Relaxed point defects in Ho2O2S (P-3m1)

Each is one defect in a periodic cell, named by the atoms that it adds and removes. Nearby atoms may have rearranged, and its site needn't be the most stable one. Unless it was free, the lattice is the bulk crystal's, which may come from another functional.

Ho in place of one S atom (Ho25O24S11, charge +1, atomic moments summing to 2 μB), relaxed in r2SCAN:
60
Lattice="7.5209 0 -6.549 -3.7605 6.5133 -6.549 3.7605 6.5133 6.549" pbc="T T T"
O 5.636 5.4 -8.95
O 3.783 8.688 -8.958
O 1.851 5.439 -8.728
Ho 5.642 7.58 -8.408
Ho 3.77 4.372 -8.326
Ho 1.875 7.68 -8.28
S 5.604 9.657 -6.567
S 1.939 9.797 -6.556
Ho 6.862 11.958 -6.562
S 5.652 3.252 -6.532
S -0.04 6.488 -6.528
S 3.795 6.515 -6.515
Ho 0.003 8.601 -4.81
Ho 7.52 2.121 -4.692
Ho 1.911 5.413 -4.693
Ho 5.68 5.427 -4.668
Ho 3.765 8.652 -4.666
Ho 7.486 8.715 -4.703
Ho 3.761 2.215 -4.626
Ho -1.826 5.476 -4.608
Ho 5.426 12.044 -4.275
O 7.41 10.992 -4.235
O 0.026 4.347 -4.115
O 3.798 4.362 -4.089
O 7.59 4.372 -4.096
O -1.872 7.605 -4.113
O 1.909 7.566 -4.149
O 5.661 7.6 -4.092
O 5.588 1.171 -3.961
O 3.703 10.785 -4.046
O 0.011 2.209 -2.477
O 0.033 8.552 -2.534
O 7.518 8.773 -2.459
O 1.942 11.933 -2.527
O 3.72 2.197 -2.363
O 1.899 5.416 -2.425
O 5.695 5.439 -2.395
O 3.766 8.653 -2.383
O 9.579 5.43 -2.325
Ho 0.178 10.678 -2.253
Ho 9.425 7.719 -1.957
Ho 7.571 4.33 -1.875
Ho 1.898 7.542 -1.874
Ho 5.667 7.604 -1.85
Ho 1.828 1.057 -1.845
Ho 0.03 4.339 -1.837
Ho 3.775 4.346 -1.827
Ho 3.719 10.808 -1.759
S 1.86 3.251 -0.005
S 0.018 6.53 0.006
S 3.79 6.547 -0.014
S 7.751 6.492 0.027
S 5.657 9.74 0.027
S 1.741 9.898 -0.022
Ho 1.892 5.439 1.799
Ho 5.686 5.46 1.77
Ho 3.783 8.701 1.836
O 3.793 4.316 2.198
O 1.866 7.623 2.382
O 5.649 7.603 2.403

Ho in place of one S atom (Ho25O24S11, charge +3, atomic moments summing to 1.7 μB), loosely relaxed in r2SCAN:
60
Lattice="7.5209 0 -6.549 -3.7605 6.5133 -6.549 3.7605 6.5133 6.549" pbc="T T T"
O 3.768 8.745 -8.954
O 1.836 5.414 -8.943
O 5.686 5.413 -8.727
Ho 1.905 7.633 -8.405
Ho 3.732 4.395 -8.289
Ho 5.597 7.625 -8.327
S 5.749 9.973 -6.571
S 5.648 3.234 -6.53
S 1.858 3.284 -6.549
S -0.236 6.435 -6.532
S 3.722 6.567 -6.533
S 7.513 6.583 -6.538
Ho -0.011 8.597 -4.815
Ho 3.8 2.2 -4.732
Ho 7.508 2.23 -4.65
Ho 1.952 5.393 -4.662
Ho 5.64 5.48 -4.707
Ho 3.724 8.707 -4.693
Ho 7.515 8.748 -4.714
Ho 5.476 11.997 -4.592
O 7.617 11.17 -4.37
Ho -1.569 5.42 -4.247
O 1.876 7.568 -4.17
O 5.637 7.681 -4.154
O 5.672 1.089 -4.113
O 3.796 4.356 -4.125
O 7.502 4.373 -4.149
O -1.955 7.549 -4.115
O 3.622 10.918 -4.064
O 0.168 4.231 -3.974
O 3.812 2.196 -2.457
O 9.363 5.482 -2.533
O -0.047 8.552 -2.545
O 3.731 8.707 -2.452
O 7.515 8.838 -2.485
O 0.002 2.092 -2.387
O 1.917 5.428 -2.39
O 5.642 5.503 -2.45
Ho -0.224 10.672 -2.273
O 1.581 11.971 -2.193
Ho 1.945 1.195 -1.97
Ho 3.802 4.379 -1.858
Ho 7.488 4.418 -1.881
Ho 1.875 7.567 -1.898
Ho 9.352 7.645 -1.908
Ho 5.633 7.663 -1.887
Ho 3.703 10.833 -1.831
Ho 0.093 4.27 -1.697
S 1.877 3.188 -0.01
S 5.659 3.256 -0.03
S 7.535 6.546 -0.022
S 3.763 6.552 -0.03
S 1.909 9.701 0.002
Ho 0.671 11.983 0.034
Ho 1.815 5.502 1.748
Ho 5.578 5.45 1.743
Ho 3.79 8.643 1.871
O 3.716 4.3 2.193
O 5.686 7.571 2.4
O 1.85 7.66 2.405

Ho in place of one S atom (Ho25O24S11, charge +5), loosely relaxed in r2SCAN:
60
Lattice="7.5209 0 -6.549 -3.7605 6.5133 -6.549 3.7605 6.5133 6.549" pbc="T T T"
O 5.623 5.312 -8.909
O 3.83 8.74 -8.897
O 1.836 5.364 -8.829
Ho 5.61 7.493 -8.399
Ho 1.944 7.633 -8.331
Ho 3.729 4.394 -8.138
Ho 7.37 12.045 -6.74
S 1.95 9.774 -6.57
S 5.715 3.165 -6.504
S -0.049 6.449 -6.542
S 3.796 6.548 -6.495
S 5.725 9.901 -6.513
Ho 0.017 8.513 -4.879
Ho 7.46 8.594 -4.81
Ho 3.821 2.203 -4.682
Ho 1.957 5.362 -4.657
O 7.461 11.719 -4.703
Ho 5.685 5.443 -4.647
Ho 3.704 8.691 -4.637
Ho 7.555 2.269 -4.529
Ho -1.645 5.401 -4.493
Ho 5.33 12.01 -4.378
O -1.94 7.536 -4.179
O 1.919 7.535 -4.155
O 5.699 1.093 -4.065
O 3.842 4.344 -4.106
O 5.618 7.62 -4.13
O 0.108 4.207 -4.029
O 7.667 4.424 -4.022
O 3.469 10.916 -3.917
O -0.026 8.395 -2.584
O 7.479 8.943 -2.605
O -0.01 2.021 -2.361
O 3.849 2.181 -2.429
O 1.922 5.366 -2.399
O 5.712 5.48 -2.393
O 3.726 8.687 -2.387
Ho -0.027 10.468 -2.351
O 9.715 5.528 -2.132
Ho 9.263 7.757 -2.018
Ho 1.995 1.164 -1.943
Ho 3.834 4.348 -1.853
Ho 1.888 7.487 -1.893
Ho 5.627 7.662 -1.887
O 1.415 12.056 -1.939
Ho 0.058 4.254 -1.783
Ho 7.574 4.408 -1.786
Ho 3.66 10.804 -1.692
S 1.85 3.148 -0.009
S -0.006 6.485 -0.011
S 3.767 6.56 -0.039
S 7.683 6.565 0
S 5.621 9.723 0.048
S 1.695 9.871 0.03
Ho 1.892 5.453 1.697
Ho 5.586 5.453 1.651
Ho 3.805 8.611 1.889
O 3.766 4.244 2.178
O 5.709 7.529 2.421
O 1.818 7.572 2.365

Ho in place of one S atom (Ho25O24S11, charge -1, atomic moments summing to 1.9 μB), loosely relaxed in r2SCAN:
60
Lattice="7.5209 0 -6.549 -3.7605 6.5133 -6.549 3.7605 6.5133 6.549" pbc="T T T"
O 3.726 8.68 -8.953
O 1.804 5.449 -8.895
O 5.605 5.429 -8.849
Ho 3.718 4.34 -8.438
Ho 1.854 7.624 -8.376
Ho 5.666 7.66 -8.356
S 5.612 3.24 -6.56
S 1.874 3.266 -6.555
S -0.053 6.518 -6.555
S 1.904 9.774 -6.559
S 5.722 9.895 -6.585
S 3.756 6.541 -6.546
Ho 7.486 2.092 -4.73
Ho 3.727 2.204 -4.688
Ho 5.619 5.413 -4.721
Ho 1.882 5.459 -4.658
Ho 0.061 8.632 -4.72
Ho 3.815 8.709 -4.698
Ho 7.539 8.675 -4.66
Ho 5.453 12.029 -4.567
Ho -1.422 5.722 -4.352
O 7.462 4.312 -4.176
O 2.002 7.643 -4.155
O 7.359 10.83 -4.156
O 5.554 1.137 -4.073
O 0.13 4.207 -4.068
O 3.765 4.346 -4.122
O 5.664 7.593 -4.135
O 3.632 10.85 -4.069
O -1.872 7.836 -4.028
O 9.292 5.403 -2.551
O 0.064 8.719 -2.457
O -0.031 2.165 -2.417
O 3.728 2.191 -2.413
O 1.957 5.406 -2.401
O 5.635 5.438 -2.449
O 3.801 8.684 -2.432
O 7.54 8.677 -2.421
O 1.768 11.911 -2.341
Ho -0.134 10.818 -2.186
Ho 1.82 1.118 -1.858
Ho 7.479 4.329 -1.914
Ho 1.877 7.565 -1.907
Ho 5.658 7.603 -1.861
Ho 0.044 4.339 -1.813
Ho 3.774 4.337 -1.845
Ho 9.446 7.546 -1.819
Ho 3.701 10.824 -1.814
S 1.869 3.241 -0.024
S -0.009 6.536 -0.015
S 3.763 6.511 -0.027
S 7.488 6.504 0.004
S 1.942 9.635 0.002
Ho 0.454 11.796 0.318
Ho 1.794 5.428 1.755
Ho 5.606 5.447 1.806
Ho 3.753 8.642 1.864
O 3.72 4.353 2.252
O 1.884 7.568 2.429
O 5.634 7.566 2.432

Ho in place of one S atom (Ho25O24S11, charge -3, atomic moments summing to 1.8 μB), loosely relaxed in r2SCAN:
60
Lattice="7.5209 0 -6.549 -3.7605 6.5133 -6.549 3.7605 6.5133 6.549" pbc="T T T"
O 5.598 5.404 -8.958
O 3.758 8.678 -8.972
O 1.883 5.454 -8.861
Ho 3.731 4.325 -8.486
Ho 1.838 7.631 -8.401
Ho 5.695 7.633 -8.413
S 5.607 3.242 -6.576
S 3.799 6.527 -6.569
S 0.103 6.575 -6.598
S 5.681 9.838 -6.626
Ho 7.778 11.714 -5.997
Ho 7.516 2.091 -4.748
Ho 5.613 5.372 -4.728
Ho 1.888 5.491 -4.669
Ho 0.122 8.646 -4.705
Ho 7.513 8.595 -4.651
Ho 3.856 8.682 -4.711
Ho 3.674 2.171 -4.641
Ho -1.331 5.817 -4.486
Ho 5.278 12.162 -4.5
O 7.469 4.314 -4.18
O 5.581 1.25 -4.086
O 0.153 4.213 -4.099
O 3.764 4.351 -4.121
O 5.668 7.534 -4.125
O 2.057 7.662 -4.149
O -1.827 7.896 -4.062
O 3.603 10.72 -4.079
O 7.154 10.658 -4.124
O 9.292 5.397 -2.548
O -0.053 2.172 -2.4
O 3.694 2.252 -2.39
O 1.975 5.418 -2.401
O 5.646 5.417 -2.442
O 7.543 8.612 -2.409
O 0.103 8.746 -2.44
O 3.822 8.67 -2.407
O 1.759 11.897 -2.362
Ho -0.116 10.844 -2.143
Ho 7.493 4.306 -1.916
Ho 0.032 4.367 -1.872
Ho 1.889 7.576 -1.914
Ho 1.848 1.06 -1.815
Ho 3.773 4.352 -1.836
Ho 9.456 7.544 -1.808
Ho 5.65 7.588 -1.844
Ho 3.721 10.892 -1.844
S 1.873 3.256 -0.034
S 5.68 3.276 -0.018
S -0.002 6.514 -0.03
S 3.765 6.515 -0.011
S 7.459 6.517 0.007
S 1.904 9.696 -0.002
S 5.635 9.781 -0.015
Ho 1.819 5.402 1.763
Ho 5.665 5.489 1.88
Ho 3.718 8.662 1.868
O 3.735 4.37 2.284
O 1.879 7.545 2.422
O 5.528 7.628 2.447

Ho in place of one S atom (Ho25O24S11, charge +2, atomic moments summing to 1.2 μB), loosely relaxed in r2SCAN:
60
Lattice="7.5209 0 -6.549 -3.7605 6.5133 -6.549 3.7605 6.5133 6.549" pbc="T T T"
O 1.845 5.422 -8.962
O 3.755 8.718 -8.966
O 5.68 5.432 -8.73
Ho 1.88 7.634 -8.403
Ho 3.736 4.385 -8.316
Ho 5.604 7.645 -8.323
S 1.857 3.289 -6.554
S 5.734 9.936 -6.567
S 5.616 3.263 -6.533
S -0.198 6.443 -6.532
S 3.721 6.567 -6.537
S 7.516 6.585 -6.535
Ho -0.002 8.614 -4.805
Ho 3.775 2.203 -4.718
Ho 7.489 2.174 -4.703
Ho 1.949 5.403 -4.671
Ho 5.642 5.465 -4.713
Ho 3.742 8.717 -4.702
Ho 7.536 8.736 -4.692
Ho 5.507 12.023 -4.636
Ho -1.572 5.459 -4.25
O 7.637 11.122 -4.334
O 7.488 4.344 -4.167
O 1.887 7.577 -4.169
O 5.645 7.671 -4.15
O 5.625 1.11 -4.093
O 3.787 4.358 -4.121
O -1.911 7.591 -4.078
O 3.648 10.922 -4.084
O 0.159 4.262 -3.995
O 5.639 5.493 -2.455
O 9.33 5.453 -2.544
O -0.015 8.568 -2.528
O 3.742 8.71 -2.459
O 7.521 8.814 -2.468
O -0.011 2.155 -2.418
O 3.772 2.199 -2.439
O 1.915 5.432 -2.397
Ho -0.228 10.682 -2.26
O 1.625 11.942 -2.231
Ho 1.886 1.192 -1.934
Ho 3.795 4.376 -1.852
Ho 7.476 4.389 -1.898
Ho 1.889 7.572 -1.893
Ho 5.641 7.657 -1.885
Ho 9.407 7.616 -1.844
Ho 3.711 10.842 -1.849
Ho 0.08 4.289 -1.709
S 1.885 3.223 -0.009
S 5.656 3.257 -0.026
S 3.767 6.544 -0.029
S 7.498 6.539 -0.021
S 1.931 9.67 -0.003
Ho 0.677 11.954 0.032
Ho 1.806 5.493 1.751
Ho 5.584 5.455 1.762
Ho 3.779 8.654 1.868
O 3.717 4.311 2.2
O 1.866 7.642 2.424
O 5.664 7.576 2.416

Ho in place of one S atom (Ho25O24S11, charge -2, atomic moments summing to 2.5 μB), loosely relaxed in r2SCAN:
60
Lattice="7.5209 0 -6.549 -3.7605 6.5133 -6.549 3.7605 6.5133 6.549" pbc="T T T"
O 3.737 8.673 -8.969
O 5.58 5.395 -8.93
O 1.794 5.466 -8.89
Ho 3.707 4.334 -8.473
Ho 1.862 7.636 -8.381
Ho 5.695 7.635 -8.399
S 5.611 3.235 -6.571
S 1.879 3.265 -6.559
S 3.788 6.535 -6.567
S 0.095 6.574 -6.576
S 5.696 9.861 -6.618
Ho 7.496 2.076 -4.737
Ho 3.7 2.21 -4.671
Ho 5.621 5.398 -4.727
Ho 1.896 5.49 -4.668
Ho 0.109 8.646 -4.706
Ho 7.516 8.61 -4.656
Ho 3.835 8.714 -4.703
Ho 5.373 12.059 -4.548
Ho -1.329 5.809 -4.449
O 7.461 4.31 -4.179
O 5.527 1.16 -4.08
O 0.161 4.21 -4.089
O 3.777 4.344 -4.121
O 5.652 7.565 -4.129
O 2.049 7.664 -4.144
O 7.163 10.697 -4.128
O 3.608 10.822 -4.061
O -1.839 7.896 -4.049
O 9.288 5.396 -2.553
O -0.024 2.164 -2.402
O 3.715 2.205 -2.405
O 1.983 5.407 -2.401
O 5.641 5.432 -2.445
O 7.54 8.634 -2.417
O 3.809 8.694 -2.412
O 0.094 8.756 -2.442
O 1.798 11.911 -2.367
Ho -0.121 10.853 -2.16
Ho 7.486 4.311 -1.921
Ho 0.033 4.375 -1.862
Ho 1.87 7.561 -1.913
Ho 5.649 7.6 -1.854
Ho 1.833 1.079 -1.799
Ho 3.779 4.334 -1.841
Ho 9.45 7.548 -1.825
Ho 3.702 10.839 -1.8
S 1.867 3.251 -0.029
S 5.68 3.279 -0.009
S -0.01 6.522 -0.029
S 3.76 6.515 -0.021
S 7.473 6.507 0.006
S 1.905 9.662 0.012
Ho 0.326 11.741 0.511
Ho 1.791 5.414 1.755
Ho 5.604 5.455 1.83
Ho 3.754 8.651 1.879
O 3.72 4.378 2.272
O 1.891 7.558 2.42
O 5.618 7.571 2.445

Ho in place of one S atom (Ho25O24S11, charge -4, atomic moments summing to 2.6 μB), loosely relaxed in r2SCAN:
60
Lattice="7.5209 0 -6.549 -3.7605 6.5133 -6.549 3.7605 6.5133 6.549" pbc="T T T"
O 3.764 8.716 -8.984
O 5.791 5.48 -8.858
Ho 3.738 4.404 -8.769
O 1.75 5.584 -8.838
Ho 5.663 7.636 -8.432
Ho 1.869 7.696 -8.389
S 5.653 9.762 -6.731
S 5.637 3.233 -6.595
S 1.89 3.302 -6.613
S 3.805 6.542 -6.597
S 0.039 6.591 -6.575
Ho 7.527 11.349 -5.579
Ho 7.516 2.021 -4.716
Ho 3.64 2.221 -4.687
Ho 5.651 5.351 -4.749
Ho 1.929 5.516 -4.707
Ho 0.141 8.67 -4.715
Ho 3.963 8.75 -4.689
Ho 7.564 8.527 -4.638
Ho -1.426 5.719 -4.475
Ho 5.229 12.262 -4.467
O 7.527 4.318 -4.169
O 2.084 7.682 -4.159
O 5.535 1.368 -4.072
O 0.225 4.26 -4.079
O 3.765 4.373 -4.134
O 5.663 7.448 -4.13
O -1.788 7.862 -4.092
O 3.547 10.779 -4.092
O 6.313 10.247 -3.99
O 9.397 5.384 -2.495
O 0.116 8.694 -2.459
O -0.009 2.151 -2.374
O 3.664 2.255 -2.402
O 5.659 5.4 -2.449
O 1.969 5.467 -2.421
O 7.609 8.54 -2.407
O 3.858 8.684 -2.419
O 1.831 11.985 -2.444
Ho 0.007 10.833 -2.029
Ho 7.534 4.332 -1.923
Ho 3.779 4.37 -1.855
Ho 1.946 7.624 -1.906
Ho 5.697 7.609 -1.88
Ho 3.738 10.873 -1.866
Ho 1.858 1.073 -1.846
Ho 0.06 4.334 -1.841
Ho 9.466 7.553 -1.817
S 1.905 9.778 -0.095
S 1.899 3.242 -0.019
S 5.687 3.305 -0.034
S 0.06 6.512 -0.011
S 3.778 6.537 -0.031
S 7.483 6.528 -0.033
Ho 1.879 5.374 1.802
Ho 5.65 5.526 1.846
Ho 3.67 8.735 1.853
O 3.785 4.355 2.318
O 1.951 7.483 2.436
O 5.514 7.682 2.413
